Relaxed point defects in Sc6Pd16Si7 (Fm-3m)

Each is one defect in a periodic cell, named by the atoms that it adds and removes. Nearby atoms may have rearranged, and its site needn't be the most stable one. Unless it was free, the lattice is the bulk crystal's, which may come from another functional.

One interstitial C atom (CPd32Sc12Si14), relaxed in r2SCAN with the lattice free:
59
Lattice="-6.0708 0 6.0708 6.0708 0 6.0708 0 12.1514 0" pbc="T T T"
Sc -0.015 0.026 2.589
Si -0.015 3.092 2.997
Si -0.015 9.111 2.997
Sc -0.015 6.102 3.724
Pd -2.019 4.092 4.046
Pd 1.988 4.092 4.046
Pd -2.019 8.111 4.046
Pd 1.988 8.111 4.046
Pd -1.43 1.453 4.635
Pd 1.399 1.453 4.635
Pd -1.43 10.75 4.635
Pd 1.399 10.75 4.635
Sc -3.476 0.026 6.05
Si -0.015 0.026 6.05
Sc 3.446 0.026 6.05
Si -3.068 3.092 6.05
Si 3.038 3.092 6.05
Sc -0.015 3.79 6.05
Sc -2.341 6.102 6.05
C -0.015 6.102 6.05
Sc 2.31 6.102 6.05
Sc -0.015 8.413 6.05
Si -3.068 9.111 6.05
Si 3.038 9.111 6.05
Pd -1.43 1.453 7.464
Pd 1.399 1.453 7.464
Pd -4.669 4.689 7.466
Pd 4.639 4.689 7.466
Pd -4.669 7.514 7.466
Pd 4.639 7.514 7.466
Pd -1.43 10.75 7.464
Pd 1.399 10.75 7.464
Pd -4.125 1.981 8.011
Pd 4.095 1.981 8.011
Pd -4.125 10.222 8.011
Pd 4.095 10.222 8.011
Pd -2.019 4.092 8.053
Pd 1.988 4.092 8.053
Pd -2.019 8.111 8.053
Pd 1.988 8.111 8.053
Sc -0.015 6.102 8.375
Si -3.051 0.026 9.085
Si 3.02 0.026 9.085
Si -0.015 3.092 9.103
Si -3.051 6.102 9.085
Si 3.02 6.102 9.085
Si -0.015 9.111 9.103
Sc -0.015 0.026 9.511
Pd -1.976 1.981 10.16
Pd 1.946 1.981 10.16
Pd -1.976 10.222 10.16
Pd 1.946 10.222 10.16
Pd -1.432 4.689 10.704
Pd 1.401 4.689 10.704
Pd -1.432 7.514 10.704
Pd 1.401 7.514 10.704
Sc -0.015 2.619 12.121
Si -0.015 6.102 12.121
Sc -0.015 9.584 12.121
